Relaxed structures: Fm-3m Au(111) on P21/c La2Si2O7(001)

13 cells of Au(111) on 2 of La2Si2O7(001), with [13-4] along [110]; the film is strained by +3.5% and −3.7% in the plane and +0.2% along its normal. The learned potential PET-MAD placed the film on the substrate, for up to three pairs of terminations. DFT then relaxed up to 6 Å on each side of the interface, with the rest of the substrate held and the rest of the film rigid, and the same atoms of each slab alone.

The interface (Au65La24O84Si24), relaxed in r2SCAN+rVV10:
197
Lattice="5.4243 8.7458 0 -5.4243 8.7458 0 0 0 44.8" pbc="T T F"
O -1.926 3.251 6.699
O -1.926 11.997 6.699
La -3.741 10.898 7.237
La 1.684 10.898 7.237
O 0.544 3.92 7.323
O 0.544 12.666 7.323
Si -1.016 4.219 7.642
Si -1.016 12.964 7.642
O -1.374 5.777 7.677
O -1.374 14.523 7.677
O -4.178 6.981 8.848
O 1.246 6.981 8.848
O 0.098 1.232 8.911
La -1.108 7.543 8.934
La 4.316 7.543 8.934
O 0.098 9.978 8.911
O -2.484 9.982 9.145
O 2.94 9.982 9.145
O -1.272 3.617 9.187
O -1.272 12.363 9.187
Si -1.139 2.062 9.612
Si -1.139 10.808 9.612
Si -3.954 6.635 10.391
Si 1.471 6.635 10.391
O 1.414 5.079 10.861
O -2.571 7.35 10.894
O 2.853 7.35 10.894
O 1.414 13.825 10.861
O 0.222 7.448 11.116
O 0.222 16.194 11.116
O -0.895 1.913 11.197
La -3.961 9.674 11.159
La 1.464 9.674 11.159
O -0.895 10.659 11.197
O -3.46 11.619 12.289
O 1.965 11.619 12.289
Si 1.575 4.435 12.352
Si 1.575 13.18 12.352
La -1.223 7.076 13.039
La 4.201 7.076 13.039
O 0.219 4.668 13.233
O -2.616 5.109 13.167
O 2.808 5.109 13.167
O 0.219 13.414 13.233
O -2.697 9.041 13.33
O 2.728 9.041 13.33
O 0.138 0.736 13.396
O 0.138 9.482 13.396
La -1.255 2.703 13.523
La -1.255 11.449 13.523
Si -4.053 8.808 14.21
Si 1.371 8.808 14.21
O -4.443 7.246 14.274
O 0.981 7.246 14.274
O -1.645 6.428 15.338
O 3.78 6.428 15.338
La 1.495 5.317 15.394
La 1.495 14.063 15.394
O -2.654 11.843 15.529
O 2.77 11.843 15.529
O -3.883 9.431 15.703
O 1.542 9.431 15.703
O 0.181 3.019 15.786
O 0.181 11.764 15.786
Si -3.879 10.971 16.21
Si 1.545 10.971 16.21
Si -1.358 6.52 16.921
Si -1.358 15.266 16.921
O 0.006 5.727 17.345
O 0.006 14.473 17.345
O -1.354 8.061 17.427
O 4.07 8.061 17.427
O -2.583 5.648 17.602
O 2.841 5.648 17.602
La -1.307 3.428 17.737
La -1.307 12.174 17.737
O -3.592 11.064 17.793
O 1.832 11.064 17.793
O -0.794 1.5 18.857
Si -1.184 8.684 18.921
Si 4.24 8.684 18.921
O -0.794 10.246 18.857
La 1.442 6.043 19.608
La 1.442 14.788 19.608
O 0.049 8.01 19.735
O 0.049 16.756 19.735
O -2.54 8.451 19.801
O 2.884 8.451 19.801
O -0.031 4.078 19.898
O -0.031 12.824 19.898
O -2.621 12.383 19.964
O 2.803 12.383 19.964
La -4.014 10.415 20.091
La 1.41 10.415 20.091
Si -1.385 4.289 20.801
Si -1.385 13.033 20.8
O -1.756 5.855 20.898
O -1.769 14.598 20.875
O 1.104 6.839 21.884
La -1.262 7.846 21.938
La 4.138 7.819 21.931
O 1.006 15.443 21.912
O -0.031 1.272 22.047
O -0.032 10.042 22.041
O -1.214 3.645 22.297
O -2.652 10.105 22.343
O 2.746 10.15 22.252
O -1.244 12.4 22.299
Si -1.283 2.086 22.765
Si -1.262 10.849 22.802
Si 1.333 6.72 23.467
Si 1.279 15.327 23.493
O 1.465 5.178 23.933
O -2.789 7.408 23.913
O 2.648 7.573 23.952
O 1.294 13.783 24.002
O 0.095 7.563 24.143
O 0.06 16.2 24.184
La -4.178 9.812 24.276
La 1.345 9.972 24.304
O 4.323 10.461 24.312
O -0.945 10.567 24.347
O 1.534 2.929 25.349
Si 1.154 4.478 25.412
Si 1.182 13.28 25.584
O 1.584 11.735 25.679
O -0.38 4.809 25.789
La -1.398 6.754 25.829
La 3.891 6.703 25.851
O -0.322 13.617 26.105
O 2.138 5.326 26.409
O -3.239 5.564 26.36
Au 0.637 9.141 28.32
Au 3.737 9.909 28.351
Au -4.263 10.528 28.385
Au -0.858 3.81 28.456
Au 2.052 4.499 28.548
Au -2.262 8.523 28.481
Au -1.35 11.149 28.454
Au 1.592 11.726 28.465
Au 0.28 16.609 28.47
Au -3.042 5.749 28.621
Au -0.468 13.819 28.566
Au -0.097 6.531 28.685
Au 2.777 7.347 28.692
Au 2.047 10.246 30.845
Au -2.961 11.636 30.837
Au -0.458 2.219 30.85
Au -2.551 4.176 30.882
Au 0.378 4.881 30.911
Au 3.312 5.587 30.895
Au -1.792 6.907 30.924
Au 4.156 8.304 30.945
Au -3.817 8.966 30.899
Au -0.897 9.599 30.893
Au -0.031 12.257 30.877
Au 0.761 14.993 30.893
Au 1.167 7.61 30.98
Au -0.024 0.62 33.253
Au 0.81 3.311 33.253
Au -1.276 5.329 33.253
Au 1.645 6.002 33.253
Au -3.362 7.347 33.253
Au -0.441 8.02 33.253
Au 2.479 8.693 33.253
Au -2.528 10.038 33.253
Au 0.393 10.711 33.253
Au 3.314 11.384 33.253
Au -1.693 12.729 33.253
Au 1.228 13.402 33.253
Au -0.859 15.42 33.253
Au -0.847 3.746 35.626
Au 2.074 4.419 35.626
Au -2.933 5.764 35.626
Au -0.012 6.437 35.626
Au 2.909 7.11 35.626
Au -2.099 8.455 35.626
Au 0.822 9.128 35.626
Au 3.743 9.801 35.626
Au -4.185 10.473 35.626
Au -1.264 11.146 35.626
Au 1.657 11.819 35.626
Au -0.429 13.837 35.626
Au 0.405 16.528 35.626
Au -0.415 2.165 38.059
Au -2.502 4.183 38.059
Au 0.419 4.856 38.059
Au 3.34 5.529 38.059
Au -1.667 6.874 38.059
Au 1.254 7.547 38.059
Au 4.175 8.22 38.059
Au -3.753 8.892 38.059
Au -0.833 9.565 38.059
Au 2.088 10.238 38.059
Au -2.919 11.583 38.059
Au 0.002 12.256 38.059
Au 0.836 14.947 38.059

The strained slab of Fm-3m Au(111) alone (Au65), relaxed in r2SCAN+rVV10:
65
Lattice="5.4243 8.7458 0 -5.4243 8.7458 0 0 0 23.04" pbc="T T F"
Au 1.087 1.819 6.774
Au -1 3.837 6.775
Au 1.924 4.509 6.774
Au -3.086 5.856 6.775
Au -0.164 6.527 6.775
Au 2.756 7.201 6.774
Au -2.25 8.547 6.774
Au 0.67 9.219 6.774
Au 3.592 9.892 6.774
Au -1.413 11.237 6.772
Au 1.506 11.91 6.775
Au -0.579 13.929 6.772
Au 0.252 16.62 6.774
Au -0.53 2.225 9.172
Au -2.617 4.243 9.172
Au 0.305 4.915 9.172
Au 3.226 5.589 9.171
Au -1.783 6.934 9.172
Au 1.138 7.607 9.172
Au 4.058 8.281 9.173
Au -3.868 8.952 9.171
Au -0.948 9.624 9.172
Au 1.972 10.298 9.172
Au -3.033 11.643 9.171
Au -0.114 12.316 9.172
Au 0.719 15.007 9.172
Au -0.076 0.623 11.523
Au 0.759 3.314 11.523
Au -1.328 5.332 11.523
Au 1.593 6.005 11.523
Au -3.414 7.351 11.523
Au -0.493 8.023 11.523
Au 2.428 8.696 11.523
Au -2.579 10.042 11.523
Au 0.342 10.714 11.523
Au 3.262 11.387 11.523
Au -1.745 12.733 11.523
Au 1.176 13.405 11.523
Au -0.91 15.424 11.523
Au -0.898 3.749 13.896
Au 2.022 4.422 13.896
Au -2.985 5.768 13.896
Au -0.064 6.441 13.896
Au 2.857 7.113 13.896
Au -2.15 8.459 13.896
Au 0.771 9.132 13.896
Au 3.691 9.804 13.896
Au -4.236 10.477 13.896
Au -1.316 11.15 13.896
Au 1.605 11.822 13.896
Au -0.481 13.841 13.896
Au 0.353 16.532 13.896
Au -0.467 2.168 16.329
Au -2.553 4.187 16.329
Au 0.368 4.859 16.329
Au 3.288 5.532 16.329
Au -1.719 6.878 16.329
Au 1.202 7.55 16.329
Au 4.123 8.223 16.329
Au -3.805 8.896 16.329
Au -0.884 9.569 16.329
Au 2.037 10.241 16.329
Au -2.97 11.587 16.329
Au -0.05 12.26 16.329
Au 0.785 14.951 16.329

The interface (Au65La24O84Si24), relaxed in r2SCAN+rVV10:
197
Lattice="5.4243 8.7458 0 -5.4243 8.7458 0 0 0 46.08" pbc="T T F"
O -0.005 4.089 7.007
O -0.005 12.835 7.007
O -2.684 12.591 7.176
O 2.74 12.591 7.176
La 1.495 5.597 7.257
La 1.495 14.343 7.257
Si -1.318 4.247 7.906
Si -1.318 12.992 7.906
O -1.51 5.895 8.142
O -1.51 14.64 8.142
O -1.134 3.49 9.339
O 1.218 6.728 9.304
O -1.134 12.236 9.339
O 1.218 15.474 9.304
La -1.241 7.782 9.54
La 4.183 7.782 9.54
O 0.071 1.001 9.594
O 0.071 9.747 9.594
O -2.416 9.898 9.928
O 3.008 9.898 9.928
Si -1.078 2.062 10.111
Si -1.078 10.808 10.111
Si -4.023 6.577 10.91
Si 1.401 6.577 10.91
O 1.389 5.036 11.383
O -2.671 7.328 11.401
O 2.753 7.328 11.401
O 1.389 13.782 11.383
O 0.139 7.409 11.546
O 0.139 16.154 11.546
O -0.738 2.287 11.688
La -4.012 9.739 11.654
La 1.412 9.739 11.654
O -0.738 11.032 11.688
O -3.46 11.619 12.825
O 1.965 11.619 12.825
Si 1.575 4.435 12.888
Si 1.575 13.18 12.888
La -1.223 7.076 13.575
La 4.201 7.076 13.575
O -2.616 5.109 13.703
O 2.808 5.109 13.703
O 0.219 4.668 13.769
O 0.219 13.414 13.769
O 0.138 0.736 13.932
O -2.697 9.041 13.866
O 2.728 9.041 13.866
O 0.138 9.482 13.932
La -1.255 2.703 14.059
La -1.255 11.449 14.059
Si -4.053 8.808 14.746
Si 1.371 8.808 14.746
O -4.443 7.246 14.81
O 0.981 7.246 14.81
La 1.495 5.317 15.93
O -1.645 6.428 15.874
O 3.78 6.428 15.874
La 1.495 14.063 15.93
O -2.654 11.843 16.065
O 2.77 11.843 16.065
O -3.883 9.431 16.239
O 1.542 9.431 16.239
O 0.181 3.019 16.322
O 0.181 11.764 16.322
Si -3.879 10.971 16.746
Si 1.545 10.971 16.746
Si -1.358 6.52 17.457
Si -1.358 15.266 17.457
O 0.006 5.727 17.881
O 0.006 14.473 17.881
O -1.354 8.061 17.963
O 4.07 8.061 17.963
O -2.583 5.648 18.138
O 2.841 5.648 18.138
La -1.307 3.428 18.273
O -3.592 11.064 18.329
O 1.832 11.064 18.329
La -1.307 12.174 18.273
O -0.794 1.5 19.393
O -0.794 10.246 19.393
Si -1.184 8.684 19.457
Si 4.24 8.684 19.457
La 1.442 6.043 20.144
La 1.442 14.788 20.144
O 0.049 8.01 20.271
O -2.54 8.451 20.337
O 2.884 8.451 20.337
O 0.049 16.756 20.271
O -0.031 4.078 20.434
O -0.031 12.824 20.434
O -2.621 12.383 20.5
O 2.803 12.383 20.5
La -4.014 10.415 20.627
La 1.41 10.415 20.627
Si -1.389 4.326 21.308
Si -1.389 13.072 21.307
O -1.8 5.877 21.355
O 3.628 5.878 21.351
O 0.913 6.515 22.472
La -1.242 7.785 22.516
La 4.196 7.77 22.523
O 0.913 15.195 22.531
O 0.036 1.339 22.655
O 0.035 10.097 22.67
O -1.215 3.72 22.826
O -2.6 10.172 22.796
O 2.829 10.167 22.803
O -1.221 12.471 22.827
Si -1.233 2.166 23.274
Si -1.241 10.918 23.276
Si 1.249 6.739 24.04
Si -4.167 6.722 24.093
O -2.832 7.636 24.269
O 2.595 7.626 24.261
O 0.106 7.781 24.581
O 0.108 16.524 24.601
La -4.011 9.726 24.701
La 1.437 9.721 24.712
O 1.274 5.303 24.79
O -1.066 1.977 24.882
O -1.111 10.734 24.889
O 1.322 14.08 24.937
O 1.532 3.023 26.089
O 1.743 11.717 26.054
Si 1.508 4.684 26.273
Si 1.532 13.327 26.36
La -1.182 3.237 26.836
O 2.923 5.084 26.908
La -1.355 11.929 26.857
O -2.542 5.044 27.121
O 0.239 5.014 27.218
O 0.216 13.504 27.278
Au 0.496 5.763 29.426
Au 3.416 6.455 29.438
Au -1.534 7.83 29.43
Au 1.395 8.451 29.399
Au 4.284 9.105 29.357
Au -3.534 9.82 29.359
Au -2.424 5.163 29.484
Au -4.472 7.224 29.479
Au 2.268 11.109 29.518
Au -0.622 10.451 29.557
Au 0.143 13.236 29.578
Au -0.205 2.946 29.71
Au -2.808 12.477 29.656
Au 0.086 7.359 31.807
Au 3.017 8.036 31.847
Au -0.767 4.691 31.859
Au 2.145 5.384 31.881
Au -2.837 6.708 31.851
Au -4.92 8.738 31.866
Au -1.987 9.375 31.9
Au 0.949 10.03 31.917
Au 3.83 10.707 31.941
Au -1.104 12.092 31.907
Au 1.778 12.754 31.868
Au -0.338 14.805 31.871
Au 1.393 2.643 31.976
Au 0.067 1.556 34.242
Au -2.019 3.575 34.242
Au 0.901 4.248 34.242
Au -1.185 6.266 34.242
Au 1.736 6.939 34.242
Au 4.657 7.611 34.242
Au -3.271 8.284 34.242
Au -0.35 8.957 34.242
Au 2.571 9.63 34.242
Au -2.437 10.975 34.242
Au 0.484 11.648 34.242
Au -1.602 13.666 34.242
Au 1.319 14.339 34.242
Au -0.362 3.139 36.615
Au -2.448 5.158 36.615
Au 0.472 5.83 36.615
Au 3.393 6.503 36.615
Au -1.614 7.849 36.615
Au 1.307 8.521 36.615
Au 4.228 9.194 36.615
Au -3.7 9.867 36.615
Au -0.779 10.54 36.615
Au 2.141 11.213 36.615
Au -2.866 12.558 36.615
Au 0.055 13.231 36.615
Au 0.89 15.922 36.615
Au 1.293 2.702 39.048
Au -0.794 4.721 39.048
Au 2.127 5.393 39.048
Au -2.88 6.739 39.048
Au 0.041 7.412 39.048
Au 2.962 8.084 39.048
Au -4.966 8.757 39.048
Au -2.045 9.43 39.048
Au 0.875 10.103 39.048
Au 3.796 10.775 39.048
Au -1.211 12.121 39.048
Au 1.71 12.794 39.048
Au -0.376 14.812 39.048
